Relaxed crystal structures

Li5SbS4 (R-3m), relaxed in r2SCAN:
{"group": "R-3m", "cell": {"a": 3.99, "c": 78.029}, "sites": [["Sb", "6c", 0, 0, 0.4625], ["S", "6c", 0, 0, 0.3545], ["S", "6c", 0, 0, 0.0634], ["S", "6c", 0, 0, 0.7721], ["S", "6c", 0, 0, 0.1466], ["Li", "6c", 0, 0, 0.6772], ["Li", "6c", 0, 0, 0.0317], ["Li", "6c", 0, 0, 0.3861], ["Li", "6c", 0, 0, 0.7405], ["Li", "6c", 0, 0, 0.0953]]}

Li8Sb2S7 (P2), relaxed in r2SCAN:
{"group": "P2", "cell": {"a": 5.825, "b": 5.761, "c": 10.87, "beta": 85.23}, "sites": [["Sb", "2e", 0.2531, 0.265, 0.3884], ["S", "1a", 0, -0.0541, 0], ["S", "1c", 0.5, 0.4717, 0], ["S", "1b", 0, -0.0166, 0.5], ["S", "2e", 0.441, -0.0241, 0.25], ["S", "2e", -0.0192, 0.4368, 0.2521], ["Li", "2e", 0.2315, 0.2064, 0.1105], ["Li", "2e", 0.7341, 0.2011, 0.1407], ["Li", "2e", 0.2245, 0.7089, 0.1345], ["Li", "2e", 0.7329, 0.7087, 0.1398]]}

Li5SbS4 (P21/m), relaxed in r2SCAN:
{"group": "P2_1/m", "cell": {"a": 4.108, "b": 3.992, "c": 22.473, "beta": 90.68}, "sites": [["Sb", "2e", 0.2782, 0.25, 0.415], ["S", "2e", 0.2541, 0.25, 0.0631], ["S", "2e", 0.7622, 0.75, 0.1893], ["S", "2e", 0.2689, 0.25, 0.3077], ["S", "2e", 0.6651, 0.75, 0.4288], ["Li", "2e", 0.75, 0.25, 0.0004], ["Li", "2e", 0.7582, 0.25, 0.1261], ["Li", "2e", 0.2581, 0.75, 0.1264], ["Li", "2e", 0.7653, 0.25, 0.2546], ["Li", "2e", 0.2659, 0.75, 0.2521]]}

Li4AgSbS4 (P21/m), relaxed in r2SCAN:
{"group": "P2_1/m", "cell": {"a": 4.175, "b": 4.028, "c": 22.886, "beta": 90.87}, "sites": [["Sb", "2e", 0.2782, 0.25, 0.4182], ["S", "2e", 0.2551, 0.25, 0.0617], ["S", "2e", 0.7652, 0.75, 0.1827], ["S", "2e", 0.2665, 0.25, 0.3124], ["S", "2e", 0.6562, 0.75, 0.4307], ["Li", "2e", 0.75, 0.25, 0.0002], ["Li", "2e", 0.7602, 0.25, 0.1227], ["Li", "2e", 0.2605, 0.75, 0.124], ["Ag", "2e", 0.7594, 0.25, 0.253], ["Li", "2e", 0.2631, 0.75, 0.2531]]}

Li4Sb2S5 (C2/m), relaxed in r2SCAN:
{"group": "C2/m", "cell": {"a": 28.225, "b": 3.958, "c": 4.209, "beta": 99.63}, "sites": [["Sb", "4i", 0.1816, 0.5, 0.708], ["S", "2a", 0, 0, 0], ["S", "4i", 0.095, 0.5, 0.6049], ["S", "4i", 0.1924, 0, 0.0989], ["Li", "4i", 0.0498, 0, 0.5554], ["Li", "4i", 0.0533, 0.5, 0.0579]]}

LiSbS2 (Pmm2), relaxed in r2SCAN:
{"group": "Pmm2", "cell": {"a": 22.53, "b": 3.813, "c": 4.273}, "sites": [["S", "1a", 0, 0, 0], ["Li", "2e", 0.0606, 0, 0.5018], ["Li", "2f", 0.0672, 0.5, 0.0134], ["S", "2f", 0.12, 0.5, 0.5137], ["Sb", "2f", 0.2224, 0.5, 0.3282], ["S", "2e", 0.2589, 0, 0.6627], ["S", "2f", 0.3648, 0.5, 0.1063], ["Sb", "2e", 0.4092, 0, 0.4114], ["S", "1c", 0.5, 0, 0.0869]]}

Li6Sb4S9 (C2/m), relaxed in r2SCAN:
{"group": "C2/m", "cell": {"a": 51.334, "b": 3.927, "c": 4.285, "beta": 76.42}, "sites": [["Sb", "4i", 0.1011, 0.5, 0.2244], ["Sb", "4i", 0.1774, 0, 0.4456], ["S", "2a", 0, 0, 0], ["S", "4i", 0.0528, 0.5, 0.3495], ["S", "4i", 0.1068, 0, 0.5821], ["S", "4i", 0.1716, 0.5, 0.0876], ["S", "4i", 0.2257, 0, 0.3206], ["Li", "4i", 0.0274, 0, 0.4223], ["Li", "4i", 0.03, 0.5, -0.0868], ["Li", "4i", 0.247, 0, 0.7606]]}

Li4Ag2Sb4S9 (C2/m), relaxed in r2SCAN:
{"group": "C2/m", "cell": {"a": 52.528, "b": 3.905, "c": 4.365, "beta": 76.9}, "sites": [["Sb", "4i", 0.0984, 0.5, 0.2404], ["Sb", "4i", 0.1723, 0, 0.4624], ["S", "2a", 0, 0, 0], ["S", "4i", 0.0512, 0.5, 0.3579], ["S", "4i", 0.1039, 0, 0.594], ["S", "4i", 0.1667, 0.5, 0.1091], ["S", "4i", 0.2197, 0, 0.3391], ["Li", "4i", 0.0265, 0, 0.4269], ["Li", "4i", 0.0295, 0.5, -0.0831], ["Ag", "4i", 0.2433, 0, 0.7744]]}

Li6Sb4S9 (C2/m), relaxed in PBEsol:
{"group": "C2/m", "cell": {"a": 50.531, "b": 3.918, "c": 4.115, "beta": 77.51}, "sites": [["Sb", "4i", 0.1027, 0.5, 0.2234], ["Sb", "4i", 0.1759, 0, 0.4516], ["S", "2a", 0, 0, 0], ["S", "4i", 0.0537, 0.5, 0.3565], ["S", "4i", 0.1089, 0, 0.6068], ["S", "4i", 0.1697, 0.5, 0.0683], ["S", "4i", 0.2249, 0, 0.3173], ["Li", "4i", 0.0281, 0, 0.4252], ["Li", "4i", 0.0298, 0.5, -0.0803], ["Li", "4i", 0.2482, 0, 0.7556]]}
